Relaxed structures from a DFT study of N on Si's site next to Sn on Si's site in Si (Fd-3m)

They can include metastable forms and reference structures, such as a clean host or a free molecule. Learned potentials proposed many of the starting structures, and made any amorphous part.

A periodic cell (NSi254Sn, charge +1), relaxed in DD-r2SCAN (8.5% exact exchange):
256
Lattice="-10.8755 10.8755 10.8755 10.8755 -10.8755 10.8755 10.8755 10.8755 -10.8755" pbc="T T T"
Si 9.514 9.516 -9.515
Si 8.155 10.875 -8.155
Si 12.226 9.511 -6.799
Si 6.797 14.95 -6.788
Si 8.14 8.151 -5.446
Si 13.588 8.156 -5.44
Si 5.449 10.877 -5.423
Si 10.873 10.874 -5.437
Si 5.441 16.289 -5.405
Si 14.952 4.081 -4.076
Si 6.787 6.788 -4.085
Si 12.226 6.797 -4.082
Si 4.078 9.517 -4.077
Si 9.497 9.515 -4.092
Si 6.818 12.232 -4.051
Si 4.079 14.94 -4.06
Si 16.309 2.721 -2.714
Si 8.146 5.431 -2.725
Si 13.584 5.44 -2.716
Si 5.435 8.152 -2.723
Si 10.843 8.153 -2.743
Si 2.718 10.877 -2.718
Si 8.191 10.872 -2.68
Si 5.443 13.585 -2.702
Si 4.074 1.358 -1.358
Si 14.952 1.359 -1.358
Si 20.388 1.361 -1.355
Si 1.358 4.081 -1.355
Si 6.787 4.071 -1.369
Si 12.226 4.074 -1.36
Si 4.076 6.782 -1.375
Si 9.503 6.791 -1.365
Si 1.359 9.517 -1.358
Si 6.795 9.514 -1.359
Si 12.192 9.518 -1.394
Si 4.077 12.232 -1.353
Si 13.461 8.095 -0.061
Si -0.001 0.001 0.003
Si 5.434 -0.003 0.001
Si 2.717 2.719 0.003
Si 8.14 2.71 -0.006
Si 13.588 2.717 0
Si 19.027 2.721 0.004
Si -0.003 5.442 0.004
Si 5.435 5.434 -0.004
Si 10.843 5.413 -0.004
Si 16.304 5.438 0.009
Si 2.718 8.147 -0.009
Si 8.15 8.152 -0.004
Si 0.002 10.881 0
Si 5.436 10.872 0.003
Si 2.717 13.609 -0.012
Si 0.008 16.33 -0.006
Si 4.083 -1.364 1.362
Si 9.514 -1.359 1.359
Si 14.958 -1.357 1.355
Si 1.359 1.359 1.362
Si 6.79 1.356 1.361
Si 12.226 1.358 1.355
Si 17.671 1.359 1.361
Si -1.363 4.081 1.361
Si 4.078 4.08 1.36
Si 9.497 4.064 1.359
Si 14.95 4.073 1.363
Si 1.359 6.798 1.361
Si 6.795 6.798 1.358
Si 12.192 6.762 1.362
Si -1.354 9.52 1.363
Si 4.075 9.511 1.355
Si 9.506 9.514 1.357
Si 1.361 12.243 1.355
Si 6.796 12.233 1.363
Si -1.346 14.972 1.359
Si 4.077 14.955 1.359
Si 1.362 17.679 1.361
Si 10.875 -2.716 2.72
Si 16.31 -2.718 2.716
Si 2.72 -0.002 2.721
Si 8.155 0.001 2.719
Si 13.596 0.002 2.717
Si -0.002 2.72 2.721
Si 5.449 2.734 2.72
Si 10.873 2.719 2.717
Si 16.313 2.717 2.725
Si -2.722 5.44 2.729
Si 2.718 5.439 2.72
Si 13.595 5.438 2.718
Si 8.191 5.476 2.716
Si 0.002 8.156 2.725
Si 5.436 8.16 2.716
Si 10.956 8.252 2.698
Si -2.719 10.874 2.718
Si 2.717 10.873 2.717
Si 8.157 10.879 2.723
Si -0.001 13.597 2.717
Si 5.435 13.595 2.72
Si 2.717 16.314 2.719
Si -0.015 19.02 2.72
Si 4.076 -4.077 4.079
Si 9.513 -4.074 4.08
Si 14.95 -4.077 4.077
Si 6.796 -1.358 4.079
Si 12.235 -1.357 4.078
Si 17.665 -1.359 4.075
Si -1.36 1.36 4.08
Si 4.083 1.368 4.077
Si 9.515 1.361 4.079
Si 14.958 1.358 4.087
Si 1.359 4.079 4.08
Si 6.819 4.105 4.076
Si 12.236 4.079 4.077
Si -1.356 6.797 4.087
Si 4.077 6.804 4.075
Si 14.951 6.762 4.121
Si 9.575 6.86 4.073
Si -4.044 9.518 4.121
Si 1.361 9.511 4.087
Si 6.796 9.52 4.077
Si -1.361 12.234 4.077
Si 4.076 12.235 4.078
Si 9.5 12.248 4.091
Si 1.357 14.954 4.079
Si -1.387 17.651 4.076
Si 5.434 -5.433 5.44
Si 10.864 -5.425 5.449
Si 8.152 -2.715 5.44
Si 13.593 -2.716 5.438
Si 5.438 0.005 5.436
Si 10.874 0.002 5.439
Si -2.713 2.716 5.449
Si 2.72 2.721 5.438
Si 8.162 2.73 5.435
Si 13.595 2.719 5.44
Si 0.003 5.432 5.449
Si 5.443 5.454 5.429
Si 10.886 5.456 5.427
Si 8.168 8.169 5.429
Si -0.001 10.874 5.44
Si 5.435 10.876 5.438
Si -2.738 13.584 5.427
Si 2.716 13.596 5.439
Si 8.143 13.605 5.449
Si -0.011 16.307 5.435
Si 2.717 8.144 5.453
Si -2.695 8.153 5.47
Si 12.24 6.86 6.738
Si -4.141 12.229 6.738
Si 9.508 -6.79 6.805
Si 6.793 -4.074 6.801
Si 12.233 -4.074 6.8
Si 4.074 -1.356 6.792
Si 9.513 -1.358 6.8
Si 1.36 1.358 6.798
Si 6.797 1.368 6.794
Si 12.234 1.361 6.798
Si -1.353 4.071 6.812
Si 4.079 4.097 6.783
Si 9.522 4.093 6.791
Si -4.073 6.791 6.809
Si 1.361 6.775 6.824
Si 6.806 6.807 6.79
Si -6.795 9.514 6.806
Si -1.346 9.515 6.816
Si 4.077 9.516 6.799
Si 9.553 9.521 6.759
Si 1.357 12.235 6.798
Si 6.793 12.236 6.8
Si -1.374 14.947 6.79
Si 13.59 -5.461 8.133
Si 5.441 2.751 8.132
Si 13.597 5.476 8.122
Si 10.884 8.169 8.145
Si -2.758 10.872 8.122
Si 8.179 10.88 8.133
Si -5.45 13.585 8.145
Si 10.864 -8.146 8.169
Si 8.149 -5.431 8.164
Si 5.429 -2.71 8.157
Si 10.872 -2.715 8.161
Si 2.719 -0.001 8.157
Si 8.154 0.01 8.159
Si 0.01 2.708 8.175
Si 10.878 2.73 8.151
Si -2.713 5.431 8.167
Si 2.722 5.403 8.195
Si 8.162 5.448 8.151
Si -5.434 8.152 8.163
Si 0.008 8.151 8.173
Si 5.442 8.158 8.153
Si 2.717 10.875 8.158
Si -0.011 13.591 8.151
Si 6.793 -6.793 9.52
Si 4.081 -4.074 9.521
Si 9.511 -4.074 9.52
Si 6.792 -1.362 9.521
Si 4.075 1.402 9.481
Si 9.519 1.368 9.516
Si -4.069 4.071 9.526
Si 6.802 4.09 9.511
Si 12.237 4.105 9.494
Si -6.796 6.798 9.518
Si -1.353 6.788 9.526
Si 4.08 6.798 9.517
Si 9.523 6.807 9.507
Si -9.515 9.52 9.517
Si -4.079 9.514 9.518
Si 1.362 9.517 9.523
Si 6.812 9.518 9.501
Si -1.387 12.232 9.494
Si -1.301 1.354 9.579
Si 1.365 4.019 9.579
Si 5.499 0.133 10.814
Si 8.156 -2.71 10.884
Si -2.707 2.71 10.888
Si 8.18 2.751 10.872
Si -5.434 5.434 10.878
Si 0.009 5.425 10.888
Si 5.442 5.444 10.871
Si -8.154 8.16 10.877
Si -2.715 8.152 10.877
Si 2.721 8.158 10.879
Si 8.16 8.158 10.871
Si -0.015 10.877 10.863
Si 5.446 10.876 10.867
Si 0.08 -0.021 10.971
Si 2.74 2.638 10.971
Si 6.792 -4.074 12.232
Si 6.831 1.402 12.237
Si -1.322 4.04 12.24
Si 4.08 4.087 12.233
Si -4.064 6.782 12.237
Si 1.361 6.798 12.239
Si 6.796 6.798 12.233
Sn 3.971 -1.252 12.342
Si 1.522 1.196 12.485
Si 5.342 2.638 13.573
Si 0.043 2.675 13.63
Si -2.696 5.414 13.599
Si 2.715 5.437 13.598
Si 8.118 5.403 13.591
Si -5.429 8.147 13.595
Si 5.499 -2.78 13.728
N 2.584 0.134 13.729
Si 1.522 -1.11 14.791
Si 3.828 1.196 14.791
Si 6.734 4.019 14.948
Si -4.083 4.081 14.955
Si 1.346 4.094 14.967
Si 2.74 -2.623 16.233
Si 5.342 -0.021 16.233
Si 0.043 0.035 16.27
Si 2.683 2.675 16.27
Si 5.425 5.425 16.304
Si 4.072 4.04 17.635
Si 1.346 1.372 17.689
Si 2.715 0.004 19.031

A periodic cell (NSi254Sn, net moment 1 μB), relaxed in DD-r2SCAN (8.5% exact exchange):
256
Lattice="-10.8755 10.8755 10.8755 10.8755 -10.8755 10.8755 10.8755 10.8755 -10.8755" pbc="T T T"
Si 10.875 10.873 -10.872
Si 9.513 9.514 -9.514
Si 8.155 10.875 -8.153
Si 14.948 6.8 -6.797
Si 12.225 9.51 -6.797
Si 16.306 5.44 -5.439
Si 8.143 8.152 -5.443
Si 13.587 8.156 -5.436
Si 5.451 10.878 -5.421
Si 10.874 10.874 -5.433
Si 5.434 16.301 -5.415
Si 6.788 6.787 -4.086
Si 12.225 6.795 -4.079
Si 4.079 9.518 -4.076
Si 9.502 9.513 -4.086
Si 4.08 14.946 -4.064
Si 6.822 12.232 -4.047
Si 16.306 2.717 -2.716
Si 8.148 5.433 -2.723
Si 13.589 5.417 -2.74
Si 5.438 8.154 -2.721
Si 10.852 8.159 -2.731
Si 2.718 10.879 -2.718
Si 8.198 10.875 -2.674
Si 5.442 13.589 -2.705
Si 14.948 1.36 -1.357
Si 20.385 1.359 -1.351
Si 1.359 4.084 -1.351
Si 6.788 4.07 -1.37
Si 12.225 4.078 -1.361
Si 17.67 4.075 -1.357
Si 4.077 6.791 -1.365
Si 9.507 6.794 -1.362
Si 14.96 6.767 -1.389
Si 1.358 9.521 -1.357
Si 6.799 9.515 -1.357
Si 12.208 9.512 -1.371
Si 4.078 12.234 -1.353
Si 13.507 8.06 -0.096
Si 5.434 -0.002 0
Si 2.72 2.718 0.003
Si 8.143 2.714 -0.005
Si 13.587 2.72 0
Si 19.029 2.717 0.007
Si 0.001 5.44 0.007
Si 5.438 5.435 -0.003
Si 10.852 5.425 0.003
Si 16.311 5.431 0.001
Si 2.717 8.153 -0.004
Si 8.155 8.156 0
Si -0.002 10.882 0
Si 5.438 10.874 0.003
Si 2.715 13.611 -0.014
Si 0.005 16.326 -0.005
Si 4.081 -1.363 1.361
Si 9.513 -1.358 1.358
Si 14.957 -1.358 1.356
Si 1.366 1.352 1.362
Si 6.791 1.359 1.36
Si 12.225 1.36 1.354
Si 17.669 1.36 1.365
Si -1.345 4.064 1.362
Si 4.079 4.081 1.362
Si 9.502 4.071 1.357
Si 14.95 4.077 1.363
Si 1.358 6.8 1.365
Si 6.799 6.799 1.358
Si 12.208 6.785 1.356
Si -1.359 9.519 1.363
Si 4.076 9.512 1.356
Si 9.513 9.517 1.361
Si 1.358 12.244 1.354
Si 6.798 12.233 1.363
Si -1.352 14.967 1.357
Si 4.076 14.956 1.358
Si 1.36 17.678 1.36
Si 10.875 -2.716 2.717
Si 16.31 -2.719 2.717
Si 2.723 -0.005 2.723
Si 8.155 0.003 2.719
Si 13.598 0.004 2.714
Si 0.009 2.709 2.723
Si 5.451 2.736 2.722
Si 10.874 2.724 2.717
Si 16.313 2.72 2.726
Si -2.699 5.417 2.723
Si 2.718 5.439 2.723
Si 13.597 5.449 2.716
Si 8.198 5.483 2.719
Si -0.002 8.156 2.726
Si 5.438 8.159 2.717
Si 10.979 8.281 2.708
Si 2.715 10.871 2.714
Si 8.16 10.883 2.726
Si -0.006 13.595 2.717
Si 5.434 13.594 2.717
Si 2.715 16.314 2.719
Si -0.017 19.018 2.722
Si 9.51 -4.07 4.078
Si 6.794 -1.355 4.079
Si 12.241 -1.357 4.072
Si 17.666 -1.36 4.078
Si -1.359 1.358 4.083
Si 4.083 1.369 4.079
Si 9.516 1.364 4.078
Si 14.959 1.36 4.088
Si -4.077 4.078 4.088
Si 1.36 4.077 4.083
Si 6.822 4.109 4.076
Si 12.239 4.087 4.074
Si -1.36 6.795 4.088
Si 4.078 6.803 4.078
Si 14.957 6.785 4.105
Si 9.589 6.874 4.065
Si -4.067 9.512 4.105
Si 1.358 9.51 4.088
Si 6.798 9.52 4.077
Si -1.369 12.23 4.074
Si 4.076 12.228 4.071
Si 1.354 14.953 4.078
Si 6.788 14.959 4.078
Si -1.391 17.647 4.076
Si 8.153 -2.713 5.436
Si 13.596 -2.716 5.438
Si 5.437 0.007 5.439
Si 10.885 0.004 5.428
Si 2.72 2.72 5.443
Si 8.162 2.731 5.436
Si 13.595 2.724 5.439
Si 5.442 5.451 5.433
Si 10.888 5.463 5.425
Si 8.171 8.168 5.429
Si -0.006 10.874 5.439
Si 5.434 10.873 5.438
Si -2.745 13.581 5.425
Si 2.714 13.584 5.428
Si -0.013 16.308 5.436
Si 10.86 -5.416 5.452
Si -2.714 2.717 5.45
Si 0.001 5.432 5.45
Si 2.715 8.142 5.455
Si -2.707 8.159 5.46
Si 8.135 13.609 5.452
Si 12.248 6.874 6.724
Si -4.156 12.221 6.724
Si 9.506 -6.788 6.806
Si 6.795 -4.077 6.794
Si 12.235 -4.07 6.803
Si 4.075 -1.356 6.796
Si 9.53 -1.357 6.783
Si 1.364 1.355 6.806
Si 6.798 1.368 6.797
Si 12.235 1.364 6.796
Si -1.351 4.069 6.816
Si 4.08 4.092 6.79
Si 9.525 4.097 6.788
Si -4.076 6.794 6.806
Si 1.362 6.771 6.828
Si 6.807 6.806 6.789
Si -6.799 9.517 6.8
Si -1.352 9.513 6.811
Si 4.076 9.514 6.8
Si 9.532 9.525 6.781
Si 1.354 12.234 6.796
Si 6.788 12.234 6.803
Si -1.379 14.945 6.788
Si 4.075 14.939 6.783
Si 13.591 -5.447 8.148
Si 5.436 -2.718 8.15
Si 8.177 0.004 8.136
Si 5.434 2.741 8.145
Si 13.594 5.483 8.115
Si 10.883 8.168 8.142
Si -2.765 10.875 8.115
Si 8.165 10.878 8.148
Si -5.45 13.586 8.142
Si 10.86 -8.142 8.178
Si 8.149 -5.431 8.163
Si 10.876 -2.713 8.16
Si 2.722 -0.004 8.168
Si 0.012 2.706 8.182
Si 10.876 2.731 8.151
Si -2.715 5.433 8.165
Si 2.718 5.396 8.202
Si 8.16 5.446 8.152
Si -5.438 8.156 8.157
Si 0.005 8.152 8.17
Si 5.44 8.156 8.154
Si 2.715 10.875 8.158
Si -0.013 13.593 8.151
Si 9.519 -4.077 9.518
Si 6.826 -1.367 9.486
Si 4.081 1.386 9.505
Si 9.516 1.368 9.514
Si -4.068 4.07 9.525
Si 6.8 4.087 9.513
Si 12.237 4.109 9.49
Si -6.796 6.799 9.514
Si -1.352 6.787 9.525
Si 4.079 6.795 9.518
Si 9.523 6.806 9.506
Si -9.515 9.52 9.515
Si -4.081 9.515 9.514
Si 1.359 9.516 9.522
Si 6.802 9.516 9.51
Si -6.801 12.233 9.515
Si -1.391 12.232 9.49
Si -1.286 1.346 9.593
Si 1.372 4.005 9.593
Si 5.533 0.087 10.779
Si 8.163 -2.718 10.877
Si -2.705 2.71 10.887
Si 8.168 2.741 10.879
Si -5.435 5.435 10.875
Si 0.008 5.423 10.887
Si 5.437 5.438 10.876
Si -8.156 8.159 10.875
Si -2.717 8.154 10.875
Si 2.72 8.156 10.878
Si 8.159 8.156 10.873
Si -0.017 10.878 10.861
Si 5.441 10.876 10.872
Si 0.103 -0.011 11.001
Si 2.729 2.615 11.001
Si 6.826 -4.108 12.228
Si 6.808 1.386 12.231
Si -1.343 4.062 12.245
Si 4.076 4.081 12.236
Si -4.073 6.791 12.235
Si 1.36 6.796 12.239
Si 6.795 6.795 12.234
Sn 4.044 -1.326 12.269
Si 1.496 1.222 12.559
Si 8.145 -0.004 13.591
Si 5.312 2.615 13.583
Si 0.009 2.709 13.63
Si -2.711 5.429 13.598
Si 2.711 5.434 13.602
Si 8.111 5.396 13.594
Si -5.434 8.153 13.596
Si 5.533 -2.815 13.682
N 2.391 0.327 13.922
Si 1.496 -1.035 14.817
Si 3.754 1.222 14.817
Si 6.72 4.005 14.94
Si -1.382 1.382 14.977
Si 1.336 4.1 14.976
Si 4.074 6.796 14.952
Si 2.729 -2.594 16.209
Si 5.312 -0.011 16.209
Si 0.009 0.036 16.304
Si 2.682 2.709 16.304
Si 5.426 5.423 16.305
Si 1.336 1.382 17.695
Si 4.068 4.062 17.656
Si 2.711 0.007 19.029

A periodic cell (NSi254Sn, charge -1), relaxed in DD-r2SCAN (8.5% exact exchange):
256
Lattice="-10.8755 10.8755 10.8755 10.8755 -10.8755 10.8755 10.8755 10.8755 -10.8755" pbc="T T T"
Si 10.876 10.872 -10.872
Si 9.512 9.513 -9.513
Si 8.155 10.875 -8.152
Si 14.946 6.801 -6.795
Si 12.225 9.51 -6.795
Si 16.304 5.44 -5.44
Si 8.147 8.153 -5.439
Si 13.587 8.158 -5.432
Si 5.452 10.88 -5.42
Si 5.429 16.313 -5.427
Si 6.789 6.785 -4.087
Si 12.226 6.794 -4.075
Si 4.08 9.519 -4.075
Si 9.508 9.511 -4.079
Si 4.082 14.953 -4.071
Si 6.825 12.232 -4.046
Si 16.304 2.716 -2.717
Si 8.151 5.435 -2.721
Si 13.595 5.411 -2.745
Si 5.44 8.154 -2.721
Si 10.865 8.164 -2.719
Si 2.718 10.88 -2.718
Si 8.203 10.877 -2.67
Si 5.441 13.593 -2.71
Si 14.946 1.361 -1.355
Si 6.789 4.069 -1.371
Si 12.226 4.082 -1.362
Si 17.671 4.072 -1.358
Si 4.078 6.798 -1.359
Si 9.512 6.795 -1.361
Si 14.96 6.759 -1.397
Si 1.357 9.523 -1.355
Si 6.803 9.515 -1.357
Si 4.079 12.236 -1.355
Si 20.383 1.358 -1.347
Si 1.36 4.086 -1.347
Si 12.231 9.498 -1.348
Si 13.576 8.075 -0.081
Si 16.313 0.002 0
Si 2.722 2.718 0.003
Si 8.147 2.717 -0.004
Si 13.587 2.724 0.001
Si 19.029 2.716 0.008
Si 0.002 5.44 0.008
Si 5.44 5.436 -0.002
Si 10.865 5.437 0.008
Si 16.317 5.43 -0.004
Si 2.717 8.156 0
Si 8.162 8.159 0.003
Si 5.439 10.875 0.002
Si 2.714 13.612 -0.015
Si 12.231 6.809 1.342
Si 4.08 -1.362 1.36
Si 9.512 -1.357 1.357
Si 14.955 -1.359 1.357
Si 1.369 1.35 1.362
Si 6.792 1.361 1.359
Si 12.225 1.362 1.353
Si 17.668 1.361 1.367
Si -1.34 4.058 1.365
Si 4.08 4.081 1.362
Si 9.508 4.078 1.355
Si 14.951 4.084 1.362
Si 1.357 6.801 1.367
Si 6.803 6.8 1.358
Si 4.077 9.514 1.357
Si 9.521 9.52 1.364
Si 1.356 12.244 1.353
Si 6.801 12.233 1.363
Si 4.075 14.957 1.357
Si 1.357 17.677 1.359
Si 5.437 -2.719 2.721
Si 10.876 -2.716 2.715
Si 2.724 -0.006 2.724
Si 8.155 0.005 2.719
Si 13.599 0.005 2.713
Si 0.014 2.704 2.723
Si 5.452 2.736 2.723
Si 10.875 2.727 2.718
Si 16.311 2.724 2.726
Si -2.693 5.411 2.718
Si 2.718 5.439 2.724
Si 8.203 5.486 2.721
Si 13.599 5.461 2.714
Si -0.006 8.158 2.726
Si 5.439 8.159 2.718
Si 10.998 8.295 2.711
Si 2.713 10.87 2.713
Si 8.163 10.885 2.728
Si -0.009 13.594 2.718
Si 5.434 13.593 2.715
Si 2.714 16.314 2.719
Si -0.018 19.017 2.723
Si 9.508 -4.066 4.077
Si 6.792 -1.352 4.08
Si 12.244 -1.357 4.069
Si 17.668 -1.361 4.08
Si -1.358 1.358 4.086
Si 4.084 1.369 4.081
Si 9.518 1.366 4.077
Si 14.96 1.362 4.088
Si -4.076 4.082 4.087
Si 1.36 4.076 4.086
Si 6.825 4.11 4.076
Si 12.243 4.093 4.07
Si -1.363 6.794 4.087
Si 4.079 6.801 4.08
Si 9.599 6.883 4.059
Si 1.356 9.51 4.088
Si 6.801 9.519 4.077
Si -1.375 12.226 4.07
Si 4.075 12.225 4.069
Si 1.352 14.951 4.077
Si 6.784 14.961 4.077
Si -1.392 17.644 4.076
Si 8.154 -2.711 5.435
Si 13.598 -2.716 5.437
Si 0 -0.001 5.447
Si 5.436 0.006 5.443
Si 10.889 0.004 5.423
Si -2.714 2.719 5.45
Si 2.719 2.718 5.447
Si 8.161 2.731 5.438
Si 13.595 2.727 5.437
Si -0.001 5.432 5.45
Si 5.441 5.447 5.437
Si 10.889 5.467 5.423
Si -2.719 8.164 5.448
Si 8.174 8.167 5.43
Si -0.009 10.874 5.437
Si 5.434 10.872 5.437
Si -2.749 13.58 5.423
Si 2.714 13.58 5.423
Si -0.013 16.308 5.438
Si 10.859 -5.411 5.454
Si 2.714 8.141 5.455
Si 8.129 13.61 5.454
Si 12.254 6.883 6.714
Si -4.164 12.215 6.714
Si 9.506 -6.788 6.807
Si 6.795 -4.077 6.791
Si 12.235 -4.066 6.805
Si 4.075 -1.357 6.803
Si 9.535 -1.354 6.777
Si 1.367 1.351 6.812
Si 6.799 1.368 6.801
Si 12.236 1.366 6.795
Si -1.349 4.067 6.818
Si 4.082 4.085 6.797
Si 9.526 4.099 6.786
Si -4.077 6.795 6.8
Si 1.362 6.768 6.829
Si 6.808 6.804 6.788
Si -1.36 9.511 6.804
Si 4.075 9.513 6.8
Si 9.519 9.529 6.794
Si 1.352 12.233 6.795
Si 6.784 12.234 6.805
Si -1.381 14.943 6.786
Si 4.072 14.934 6.777
Si 5.441 -2.723 8.149
Si 8.182 -0.001 8.131
Si 13.592 5.486 8.11
Si 10.883 8.167 8.139
Si -2.768 10.877 8.11
Si -5.449 13.586 8.139
Si 10.859 -8.141 8.184
Si 8.15 -5.432 8.163
Si 13.591 -5.437 8.158
Si 10.877 -2.711 8.159
Si 2.723 -0.005 8.18
Si 0.014 2.704 8.186
Si 5.429 2.729 8.157
Si 10.874 2.731 8.152
Si -2.717 5.435 8.162
Si 2.716 5.391 8.205
Si 8.159 5.443 8.154
Si -5.441 8.159 8.151
Si 0.001 8.153 8.166
Si 5.439 8.154 8.155
Si 2.714 10.875 8.158
Si 8.155 10.878 8.158
Si -0.013 13.595 8.152
Si 9.522 -4.077 9.517
Si 6.834 -1.367 9.479
Si 4.096 1.362 9.528
Si 9.512 1.368 9.513
Si -4.067 4.069 9.523
Si 6.798 4.081 9.514
Si 12.237 4.11 9.488
Si -6.797 6.8 9.51
Si -1.351 6.785 9.523
Si 4.079 6.791 9.519
Si 9.524 6.804 9.505
Si -4.082 9.515 9.51
Si 1.357 9.515 9.52
Si 6.796 9.515 9.517
Si -6.801 12.233 9.512
Si -1.392 12.232 9.488
Si -1.277 1.34 9.602
Si 1.378 3.995 9.602
Si 5.518 0.017 10.795
Si 8.164 -2.723 10.871
Si 10.869 0.006 10.877
Si -2.702 2.711 10.886
Si 8.156 2.729 10.884
Si -5.436 5.436 10.873
Si 0.007 5.42 10.886
Si 5.434 5.432 10.878
Si 10.876 5.447 10.872
Si -8.157 8.159 10.874
Si -2.718 8.154 10.873
Si 2.719 8.155 10.878
Si 8.158 8.154 10.873
Si -5.44 10.875 10.874
Si -0.018 10.879 10.86
Si 0.122 -0.008 11.014
Si 2.726 2.596 11.014
Si 6.834 -4.116 12.228
Si 9.51 -1.357 12.238
Si 6.785 1.362 12.217
Si -1.357 4.075 12.248
Si 4.074 4.073 12.239
Si 9.516 4.085 12.231
Si -4.079 6.798 12.235
Si 1.36 6.793 12.238
Si 6.794 6.791 12.234
Sn 3.948 -1.231 12.364
Si 1.479 1.24 12.595
Si 5.518 -2.8 13.612
Si 8.132 -0.005 13.589
Si 5.299 2.596 13.586
Si -0.011 2.729 13.632
Si -2.721 5.439 13.597
Si 2.709 5.431 13.604
Si 8.107 5.391 13.596
Si 5.435 8.155 13.594
N 2.221 0.498 14.092
Si 1.479 -0.999 14.834
Si 3.718 1.24 14.834
Si 6.711 3.995 14.934
Si 4.096 -4.067 14.957
Si 6.785 -1.378 14.957
Si -1.385 1.388 14.982
Si 1.33 4.104 14.982
Si 4.074 6.793 14.953
Si 2.727 -2.58 16.191
Si 5.299 -0.008 16.191
Si -0.01 0.037 16.323
Si 2.681 2.729 16.324
Si 5.427 5.42 16.305
Si 4.074 -1.355 17.667
Si 1.33 1.388 17.698
Si 4.065 4.075 17.67
Si 2.709 0.009 19.025
Si 1.36 -1.356 20.388
